Relaxed structures: amorphous Ge25As14Se55Te6

A learned potential made each cell by melting and quenching, and DFT then relaxed it at 0 K.

A cell of the glass, with its volume free (14 As, 25 Ge, 55 Se and 6 Te atoms), relaxed in r2SCAN+rVV10:
100
Lattice="14.3691 0 0 0 14.3691 0 0 0 14.3691" pbc="T T T"
Se 2.81 7.551 0.002
As 11.972 3.368 0.399
Se 1.421 11.17 0.475
Se 11.62 10.267 0.629
Se 6.012 0.529 0.728
Se 8.01 3.42 0.672
Se 10.821 6.309 0.657
Ge 3.959 13.446 1.078
Se 4.755 4.576 1.203
Ge 8.571 5.797 1.271
Se 5.424 11.231 1.279
Te 1.864 1.655 1.436
Ge 4.648 7.036 1.436
As 2.469 4.252 1.734
Se 9.499 14.275 1.694
Se 8.41 9.78 2.037
Ge 9.205 2.049 2.471
Se 14.135 8.67 2.583
As 7.16 14.044 2.61
Se 11.266 3.227 2.672
Ge 1.415 10.389 2.665
Ge 10.645 9.973 2.783
Se 14.024 5.148 3.33
Se 7.801 5.85 3.487
Se 4.205 14.148 3.502
As 3.593 9.651 3.637
Se 0.642 12.323 3.809
Se 7.436 1.798 3.966
Se 11.165 7.991 4.033
Se 10.95 12.038 3.954
Se 3.001 3.688 4.063
Te 3.21 7.109 4.139
Ge 0.556 7.15 4.199
Se 13.98 1.54 4.609
Ge 0.745 3.609 4.825
Ge 8.968 7.541 4.802
Ge 2.742 12.83 4.777
Se 7.602 9.477 5.038
Se 11.654 4.48 5.722
Se 10.386 1.01 5.765
As 3.862 10.875 5.763
As 12.337 11.595 5.837
Se 8.143 12.813 6.131
Se 14.009 7.765 6.351
Se 1.978 14.227 6.556
Se 8.987 6.388 6.862
Ge 8.646 10.625 6.893
As 13.596 1.222 6.978
As 11.793 13.834 7.037
Se 0.873 4.262 7.108
Ge 13.282 5.612 7.055
Se 4.995 3.755 7.196
Se 1.979 10.472 7.218
Se 5.187 0.034 7.304
As 11.438 2.598 7.255
Se 5 7.381 7.338
Se 10.932 10.284 7.351
Ge 7.434 14.096 8.04
Ge 7.259 7.497 8.08
As 2.13 12.628 8.366
Te 8.431 2.014 8.592
Ge 4.724 1.921 8.693
Ge 4.988 5.479 8.797
Se 14.109 12.442 8.753
Se 7.748 9.676 8.899
Se 12.147 5.464 9.157
Se 2.439 1.863 9.331
Se 13.437 9.275 9.396
Se 7.078 5.948 9.878
As 1.21 8.262 10.038
Se 7.556 12.704 9.985
As 5.178 12.39 10.138
As 4.834 9.897 10.303
Se 12.695 1.354 10.425
Se 3.243 5.559 10.415
Ge 12.634 7.355 10.519
Te 6.383 2.197 10.673
Ge 13.793 13.609 10.773
Ge 2.805 3.31 11.214
Te 2.343 10.331 11.259
Se 10.587 8.218 11.473
Se 9.929 4.494 11.64
Se 11.93 12.501 11.843
Se 0.142 7.179 11.968
Ge 11.509 0.404 12.235
Se 6.086 9.368 12.249
Se 0.683 3.693 12.322
Te 1.502 13.828 12.282
Se 5.046 13.091 12.396
Se 9.266 0.994 12.518
Se 4.269 2.332 12.663
Ge 9.748 6.514 12.865
Ge 0.743 1.631 13.49
Ge 9.839 3.065 13.504
Ge 6.354 11.438 13.476
Se 8.667 12.015 13.487
Se 7.504 6.776 13.749
Ge 3.401 9.922 13.931
As 9.39 9.811 14.174
Se 12.749 1.018 14.307

A cell of the glass, with its volume free (14 As, 25 Ge, 55 Se and 6 Te atoms), relaxed in r2SCAN+rVV10:
100
Lattice="14.4019 0 0 0 14.4019 0 0 0 14.4019" pbc="T T T"
Te 0.912 4.186 0.275
Ge 3.8 13.324 0.299
Se 8.5 1.786 0.587
Ge 6.535 6.887 0.638
Se 12.596 1.458 0.78
As 11.604 13.632 0.813
Se 7.272 9.075 1.158
Se 12.061 6.207 1.304
Se 5.228 3.514 1.361
Se 5.342 12.067 1.513
Se 2.745 0.704 1.594
Se 2.858 8.995 1.562
Se 13.492 9.398 1.809
As 11.037 4.134 1.909
Se 13.236 13.255 2.509
Se 5.608 6.335 2.755
Ge 3.864 10.752 2.795
Ge 8.46 2.389 2.89
Ge 10.092 8.308 3.054
Ge 1.018 8.822 3.078
Se 10.253 10.917 3.131
Ge 12.541 11.045 3.247
Se 9.145 4.631 3.387
Ge 6.6 8.422 3.379
Ge 12.934 6.265 3.513
Se 0.892 6.463 3.542
Se 12.761 3.769 3.691
Se 10.16 1 3.85
Se 2.229 12.093 3.846
Se 6.695 1.706 4.285
Se 5.177 9.897 4.563
Se 8.363 8.258 4.878
Se 11.653 7.515 4.952
As 1.473 10.178 5.133
As 0.004 0.545 5.212
Se 7.648 12.803 5.262
Ge 11.032 3.136 5.534
Se 1.877 2.899 5.649
As 8.395 0.594 5.676
Te 13.453 10.878 5.667
As 3.757 4.538 6.097
Se 12.325 1.018 6.346
Se 4.659 0.254 6.514
As 9.259 11.308 6.463
Te 2.31 6.572 6.916
Se 5.983 6.921 7.023
Se 9.415 5.806 7.137
Se 0.96 13.925 7.13
Ge 2.602 1.231 7.191
Se 12.71 4.966 7.235
Se 4.402 10.956 7.819
Se 10.618 12.746 7.899
Se 7.783 10.205 7.986
Ge 7.391 5.543 8.342
Se 6.635 3.273 8.405
Ge 4.322 3.946 8.43
Ge 4.895 13.225 8.411
As 0.021 3.783 8.543
As 4.182 7.528 8.528
Ge 12.76 1.877 8.587
As 10.947 5.172 8.9
Se 0.486 10.974 8.949
Te 10.335 2.606 9.231
Se 7.03 13.855 9.183
Se 2.956 2.223 9.337
Ge 2.791 11.201 9.528
Se 14.178 7.329 9.595
Ge 7.901 11.723 9.838
Te 10.342 9.072 9.94
Se 13.29 14.388 9.931
As 3.773 5.65 10.096
As 10.303 12.078 10.213
Se 3.29 13.408 10.175
Se 7.774 6.472 10.507
Ge 0.591 9.284 10.596
Se 13.781 3.876 10.894
Se 2.893 9.457 11.164
Ge 5.816 5.515 11.487
Se 9.618 14.223 11.538
Ge 13.741 6.135 11.616
Se 6.849 10.798 11.695
Ge 11.865 0.32 11.823
Se 6.36 3.203 12.033
Ge 8.495 8.969 12.149
Ge 11.643 8.848 12.172
Se 1.236 1.063 12.326
Se 11.527 6.434 12.389
Se 13.879 9.629 12.631
As 2.374 3.088 12.84
Se 11.827 2.338 13.145
Se 12.919 12.99 13.18
Se 5.148 0.25 13.279
Se 4.937 6.828 13.283
Te 0.983 6.699 13.58
Se 10.316 9.965 13.712
Se 1.979 12.148 13.796
Ge 7.088 3.553 14.261
Se 8.368 5.556 14.32
As 0.671 14.17 14.313
Ge 3.98 2.022 14.361

A cell of the glass, with its volume free (14 As, 25 Ge, 55 Se and 6 Te atoms), relaxed in r2SCAN+rVV10:
100
Lattice="14.4086 0 0 0 14.4086 0 0 0 14.4086" pbc="T T T"
Ge 6.077 7.545 0.012
Se 1.902 3.491 0.447
Ge 12.306 5.14 0.383
Ge 4.045 4.513 0.532
Ge 6.757 13.193 0.591
Se 12.696 2.877 0.97
Se 14.047 6.566 1.026
Se 1.18 13.8 1.019
Se 10.187 5.871 1.195
Te 12.755 11.216 1.162
Se 8.082 11.381 1.38
Se 4.486 10.43 1.516
Te 8.165 2.738 1.99
Se 5.406 0.063 2.05
Se 7.12 7.784 2.161
Se 1.008 9.326 2.448
Se 5.069 4.694 2.64
Ge 6.564 10.053 2.627
As 0.053 12.522 2.679
Ge 11.879 9.137 2.874
As 10.539 12.587 2.957
Te 12.586 0.143 3.23
As 4.289 2.582 3.439
Ge 14.062 6.216 3.44
Ge 3.18 9.666 3.354
Ge 10.447 5.448 3.518
As 6.601 1.412 3.632
Se 1.666 4.933 3.68
Se 8.759 3.941 4.226
Se 12.508 4.584 4.25
As 14.056 8.546 4.286
Se 8.983 13.886 4.308
Se 11.113 10.939 4.53
Se 10.164 7.601 4.569
Se 4.047 7.828 4.566
Se 7.084 10.166 4.949
Se 3.46 11.393 4.948
Se 1.576 0.075 5.414
Ge 7.751 12.359 5.629
Se 12.134 0.373 5.719
Se 3.985 2.938 5.818
Ge 2.017 4.311 5.948
Ge 3.576 9.402 6.282
Te 14.365 10.9 6.533
Se 6.025 13.791 6.469
Ge 14.231 1.163 6.573
Ge 10.609 7.008 6.848
Se 6.076 6.159 6.875
Se 0.104 3.437 7.104
Se 9.917 4.752 7.059
Ge 1.238 13.005 7.28
Se 2.575 5.925 7.576
As 1.542 9.149 7.585
Se 12.772 7.356 7.739
Se 8.849 11.958 7.706
Ge 8.055 5.929 8.023
Se 8.878 8.198 7.956
Se 4.935 9.358 8.227
Ge 4.645 4.679 8.262
Se 3.305 12.589 8.283
Ge 7.309 13.606 8.483
Se 8.175 1.417 8.569
Se 14.277 -0.001 8.661
As 2.994 10.405 9.252
Se 11.93 10.913 9.428
Se 11.392 2.639 9.771
Ge 12.31 8.592 9.761
Se 3.746 2.225 9.86
Se 8.075 4.875 10.133
As 14.281 11.126 10.082
Se 6.233 12.636 10.365
As 9.438 1.493 10.633
Se 10.293 13.646 10.569
Se 4.389 6.016 10.664
Se 0.106 8.763 10.695
As 7.045 8.86 10.728
As 9.397 9.92 10.851
Ge 6.744 6.445 11.27
Se 10.588 7.895 11.271
Te 2.763 0.269 11.495
Ge 3.722 3.786 11.631
Se 0.271 2.436 11.671
Ge 12.362 2.989 11.933
As 5.321 14.396 11.885
Se 13.705 12.173 12.221
Se 12.13 5.33 12.425
As 1.417 4.323 12.641
Te 5.855 9.619 12.867
Ge 9.976 13.192 12.867
Se 9.993 10.814 13.06
Se 5.273 3.201 13.331
Ge 1.631 12.581 13.288
Se 7.532 5.974 13.44
Ge 13.885 9.856 13.39
Se 4.843 12.783 13.604
Se 8.147 0.164 13.664
Se 1.901 10.203 13.674
As 11.015 2.09 13.844
Se 11.805 14.227 14.083
Se 3.788 6.805 14.389

A cell of the glass, with its volume free (14 As, 25 Ge, 55 Se and 6 Te atoms), relaxed in r2SCAN+rVV10:
100
Lattice="14.4233 0 0 0 14.4233 0 0 0 14.4233" pbc="T T T"
Se 11.927 10.136 0.319
Se 1.182 2.947 0.413
Ge 10.732 13.62 0.42
Se 9.958 6.81 0.651
Ge 7.011 11.038 0.919
Se 13.651 6.655 1.192
As 8.848 2.274 1.386
Se 12.902 13.778 1.431
Se 4.922 2.237 1.526
Ge 4.898 4.599 1.725
Ge 3.619 10.626 1.661
Ge 7.696 0.137 1.828
Se 3.358 8.299 1.788
Se 6.938 5.718 1.954
As 1.431 11.697 2.003
Se 9.329 12.806 2.119
As 14.31 8.629 2.449
Se 2.012 13.98 2.406
As 6.513 9.332 2.848
Se 5.379 11.49 3.054
Ge 12.159 0.632 3.346
Se 10.151 2.107 3.451
Se 13.897 2.239 3.462
Se 3.436 5.109 3.516
Se 12.273 9.216 3.703
Se 6.769 0.235 3.987
Se 0.845 7.375 4.272
Se 8.152 9.926 4.498
As 3.297 13.875 4.495
Te 7.321 5.942 4.571
Se 3.201 1.833 4.697
Se 11.649 5.073 4.976
Ge 4.8 6.346 5.07
Ge 8.712 0.83 5.398
Se 10.077 12.92 5.446
Ge 13.123 3.242 5.454
Ge 13.417 8.209 5.517
Te 4.23 8.88 5.575
As 12.281 13.982 5.603
As 1.594 12.925 6.069
Ge 6.703 9.295 6.354
Se 0.588 4.159 6.561
Se 11.708 1.664 6.671
Ge 1.907 2.159 6.655
Se 12.198 6.536 6.716
Se 6.551 2.553 6.789
Se 0.159 9.729 6.909
Se 5.549 12.936 6.939
Se 0.444 0.347 7.035
Se 3.865 5.587 7.138
Se 10.495 9.426 7.075
Se 7.335 7.251 7.391
Ge 10.294 11.692 7.637
Ge 7.174 0.366 7.891
Ge 4.898 3.634 8.019
Te 3.208 12.228 8.046
Ge 6.573 11.042 8.173
Se 3.138 2.154 8.663
Se 12.322 12.403 8.661
Ge 8.902 8.504 8.904
As 13.34 10.215 8.916
Se 8.532 12.088 9.141
Se 9.135 2.689 9.245
Se 1.861 7.855 9.323
Se 9.932 6.251 9.374
Se 12.775 4.203 9.587
Se 0.8 11.473 9.763
Se 5.816 4.541 10.01
Se 5.36 10.538 10.067
Se 6.242 0.537 10.185
As 14.139 2.42 10.397
Ge 7.128 2.671 10.623
Ge 2.686 9.859 10.574
Ge 10.978 3.045 10.652
Se 12.201 0.957 10.789
As 3.002 6.651 11.028
Se 1.337 4.911 11.519
Ge 10.322 6.389 11.654
Se 12.36 7.574 12.015
As 0.675 14.149 12.002
Se 3.743 1.939 12.087
As 11.052 10.43 12.498
Se 10.655 4.221 12.678
Se 2.277 8.213 12.734
Te 8.491 9.674 12.67
Se 10.393 12.768 12.68
Se 7.346 3.213 12.959
Se 13.819 12.436 13.1
Te 13.878 2 13.169
Ge 2.624 3.761 13.155
As 8.53 7.117 13.178
Se 2.601 13.584 13.273
Ge 5.543 1.812 13.685
Se 4.713 10.777 13.934
As 1.486 11.515 13.894
Se 4.203 5.342 13.975
Ge 4.48 8.212 13.964
Se 10.249 1.405 14.124
Te 6.357 13.797 14.133
Ge 12.023 7.761 14.355

A cell of the glass, with its volume free (14 As, 25 Ge, 55 Se and 6 Te atoms), relaxed in r2SCAN+rVV10:
100
Lattice="14.3952 0 0 0 14.3952 0 0 0 14.3952" pbc="T T T"
Se 11.473 0.355 0.217
Se 0.039 8.821 0.194
Ge 10.967 6.21 0.802
Se 5.199 9.285 0.947
As 5.728 14.157 0.991
Se 10.793 3.846 1.184
As 9.333 7.887 1.415
Se 14.356 3.646 1.539
Se 2.316 11.822 1.473
Se 8.011 13.997 1.718
Se 3.82 4.101 1.781
Ge 1.62 9.544 1.821
Se 7.486 4.432 1.873
Te 11.796 11.201 1.938
As 3.52 7.958 1.969
Ge 13.058 9.021 2.164
Se 12.416 6.784 2.609
Ge 7.6 6.702 2.779
Ge 1.859 3.35 2.888
Ge 5.706 3.767 3.226
Se 5.06 12.033 3.524
Se 1.849 1.067 3.65
Se 0.384 9.278 3.823
Se 5.784 1.54 3.977
Se 12.489 1.854 4.236
Se 1.98 5.064 4.52
Te 3.79 8.401 4.573
Se 9.337 2.728 4.697
Se 9.309 6.581 4.786
Se 8.109 10.08 4.885
As 3.365 11.009 4.909
Ge 6.697 7.741 5.186
Ge 0.092 1.101 5.274
Se 5.888 4.936 5.371
Ge 6.428 11.718 5.405
Se 12.575 5.26 5.609
Ge 8.306 4.659 5.704
Se 10.803 12.321 5.681
As 4.173 2.096 5.774
Se 0.138 13.218 5.947
Se 7.373 13.827 5.852
As 11.303 2.872 6.087
Ge 0.437 4.567 6.187
Se 3.627 14.249 6.455
Se 4.766 10.951 6.908
Ge 12.484 13.084 7.137
Se 0.6 2.432 7.197
Se 12.231 8.635 7.152
Ge 9.106 12.981 7.216
As 8.756 9.363 7.281
Ge 12.91 6.46 7.723
Se 5.517 2.462 7.784
Se 0.886 6.232 7.809
Se 7.002 7.917 7.835
Se 1.382 10.117 7.818
Se 8.79 4.242 7.977
Se 11.906 0.824 8.103
Se 7.906 11.306 8.432
Se 4.331 5.761 8.547
Ge 4.337 0.578 8.598
Ge 13.596 9.837 8.686
As 9.625 0.448 8.781
As 9.595 6.393 8.799
Se 12.384 11.829 9.134
Te 1.728 12.155 9.342
Se 11.825 5.526 9.544
As 3.189 3.98 9.703
Se 2.437 0.875 10.017
Se 5.577 13.54 10.009
As 3.439 7.435 10.102
Se 10.144 9.366 10.685
Se 9.964 13.541 10.746
As 1.747 5.74 10.911
Se 8.51 5.944 10.867
Se 13.983 8.996 10.881
Se 4.97 3.471 11.287
Ge 8.245 10.875 11.304
Se 6.076 9.622 11.401
Ge 0.784 11.015 11.58
As 3.774 13.837 11.6
Te 5.223 7.223 11.975
As 8.4 0.571 12.051
Se 9.525 2.66 12.069
Te 13.371 3.185 12.17
Ge 9.663 7.592 12.154
Ge 4.271 1.641 12.634
Se 2.678 9.842 12.577
Se 13.801 12.444 12.82
Se 11.732 6.774 13.025
Te 2.534 5.628 13.375
Se 9.631 11.564 13.551
Se 5.64 12.48 13.55
Ge 11.324 2.535 13.656
Ge 12.2 10.64 13.651
Ge 1.006 3.517 13.79
Se 8.041 8.096 13.817
Se 2.233 1.447 13.883
Se 6.167 1.737 14.105
Ge 9.324 13.853 14.081
Ge 3.882 10.983 14.285

A cell of the glass, with its volume free (14 As, 25 Ge, 55 Se and 6 Te atoms), relaxed in r2SCAN+rVV10:
100
Lattice="14.4568 0 0 0 14.4568 0 0 0 14.4568" pbc="T T T"
Ge 11.69 8.267 0.055
Se 3.627 11.332 0.186
Ge 12.086 2.998 0.332
As 4.212 8.043 0.346
Ge 4.239 5.529 0.405
Se 6.457 4.679 0.497
Se 8.81 13.965 0.635
As 14.121 5.735 0.79
Se 10.116 9.876 0.847
As 9.708 3.339 0.855
Se 0.894 14.011 0.896
As 11.569 11.785 1.033
Ge 3.213 13.504 1.16
Te 7.121 12.22 1.436
Se 9.804 5.639 1.553
Se 2.346 8.485 1.791
Se 12.79 7.402 1.937
Se 13.564 3.774 2.037
Se 13.515 10.746 1.988
Se 3.113 4.622 2.276
Ge 7.531 5.75 2.299
Ge 1.503 6.348 2.323
Se 7.124 8.056 2.645
Ge 8.535 0.674 2.702
Ge 14.34 12.876 2.718
Se 10.261 2.254 2.937
Se 6.256 1.429 3.008
Ge 3.411 13.795 3.647
Se 12.741 14.113 3.845
As 9.094 8.349 4.065
Se 3.233 1.545 4.254
Se 7.391 4.665 4.419
Se 1.498 12.494 4.472
Se 0.745 6.559 4.554
Se 8.697 13.682 4.615
As 0.478 9.009 4.661
Se 11.244 5.505 4.919
Se 5.039 12.594 4.932
Ge 6.467 14.45 4.867
Ge 0.401 0.411 5.192
Ge 8.977 6.178 5.321
Se 8.432 9.828 5.794
Se 13.748 3.048 6.044
Se 12.963 9.448 5.99
Se 4.005 4.493 6.254
Te 2.523 9.192 6.283
Se 10.155 2.054 6.483
Ge 11.601 3.941 6.606
Se 6.411 1.564 6.808
Se 5.385 7.802 6.797
As 3.961 2.34 7.227
Se 14.19 6.303 7.406
Ge 7.54 8.428 7.522
Se 8.785 6.407 7.656
Se 0.355 14.136 7.66
As 1.899 11.105 7.947
Ge 13.655 1.658 8.01
As 5.13 5.725 8.097
Ge 13.443 8.474 8.105
Te 10.85 13.062 8.069
As 11.166 1.176 8.473
Se 4.328 13.822 8.544
As 6.647 0.015 8.695
Se 11.384 4.519 8.974
Te 2.829 6.402 9.227
Ge 13.673 5.056 9.331
Se 11.349 8.403 9.319
Se 7.972 9.753 9.409
Se 3.921 10.273 9.535
Se 0.38 3.001 9.644
Se 4.471 3.055 9.57
Te 0.545 9.757 9.691
Te 8.198 3.417 10.006
As 6.268 1.729 10.491
Ge 4.135 12.426 10.473
Ge 10.641 12.897 10.661
Ge 10.346 2.086 10.868
Ge 6.018 9.253 10.869
Se 6.329 6.801 10.951
Se 14.272 6.466 11.175
Ge 12.295 7.771 11.359
Se 9.135 0.037 11.478
Ge 4.043 6.493 11.485
Se 12.932 12.939 11.472
Se 6.108 12.823 11.736
Se 2.173 13.128 11.655
Se 9.93 10.969 11.891
As 3.114 0.815 12.249
As 13.473 1.548 12.245
Se 12.883 3.85 12.735
Se 3.058 8.285 12.703
Se 3.597 4.55 12.79
Se 10.693 6.855 12.861
Se 13.338 9.35 13.008
Ge 11.954 11.446 13.025
Se 1.237 2.004 13.177
Se 6.796 9.425 13.203
Ge 5.846 11.51 13.738
Se 12.243 0.708 14.227
Se 4.367 0.68 14.369
